Relaxed point defects in La2FeCuO6 (R-3)

Each is one defect in a periodic cell, named by the atoms that it adds and removes. Nearby atoms may have rearranged, and its site needn't be the most stable one. Unless it was free, the lattice is the bulk crystal's, which may come from another functional.

One O vacancy (Cu8Fe8La16O47, net moment 26 μB), relaxed in r2SCAN+U:
79
Lattice="-5.5426 3.2 8.8662 -5.5426 -3.2 -8.8662 0 0 26.5987" pbc="T T T"
La -5.472 -3.108 -5.482
O -6.696 -2.082 -3.371
O -5.132 -1.575 -1.106
La -2.667 -1.523 -1.015
La -5.53 -3.141 0.932
O -9.482 -0.735 0.868
O -6.685 -1.071 1.112
O -3.947 -0.453 1.078
Cu -8.283 -1.584 2.202
Cu -2.755 -1.585 2.202
O -8.146 0.187 3.083
La -5.579 0.031 3.209
O -4.379 -2.159 3.272
O -2.393 0.051 3.293
Fe -5.534 -3.117 4.499
O -6.689 0.818 5.29
O -9.503 0.477 5.482
La -8.242 -1.564 5.607
O -3.9 0.481 5.561
O -5.644 -1.781 5.793
Cu -11.057 0.013 6.634
Cu -5.51 0.014 6.644
O -5.397 1.786 7.534
O -7.126 -0.473 7.705
La -2.826 1.622 7.674
O -1.538 -0.424 7.779
La -5.464 -3.113 7.917
O -4.338 -0.826 7.989
Fe -8.284 -1.574 8.856
Fe -2.73 -1.553 8.874
O -6.674 -2.068 9.923
O -6.737 2.091 9.918
O -8.625 0.013 9.962
La -5.441 0.072 10.027
O -2.932 -0.115 10.172
La -8.177 -1.607 12.103
O -5.215 -1.53 12.152
O -7.088 0.549 12.227
O -4.338 1.149 12.181
La -2.79 -1.546 12.25
O -1.514 0.664 12.347
Fe -5.508 0.042 13.302
O -9.518 -0.869 14.005
La -8.307 1.567 14.307
O -6.686 -1.087 14.413
O -3.935 -0.463 14.367
O -5.892 1.577 14.449
Cu -8.29 -1.588 15.49
O -8.147 0.198 16.383
La -5.604 0.006 16.549
O -2.367 0.035 16.585
O -4.324 2.084 16.634
O -4.315 -2.031 16.668
Fe -5.514 -3.17 17.724
O -6.625 1.022 18.711
O -9.448 0.471 18.82
La -8.176 -1.593 18.927
O -3.887 0.592 18.982
O -5.653 -1.801 19.056
Cu -11.035 0.012 19.94
Cu -5.493 0.079 19.985
O -7.094 -0.407 21.034
O -1.491 -0.476 21.091
O -4.318 -0.729 21.309
Fe -8.273 -1.569 22.167
O -6.692 1.986 23.048
O -8.681 -0.027 23.319
La -5.41 -0.004 23.382
O -2.81 -0.175 23.52
Cu -8.276 1.612 24.354
O -4.352 1.145 25.447
O -7.083 0.509 25.497
O -1.538 0.806 25.708
Fe -5.514 0.044 26.583
La -8.354 1.573 27.607
O -5.89 1.593 27.721
O -4.308 2.119 29.949
Fe -8.277 1.615 31.028
La -5.566 3.155 32.07
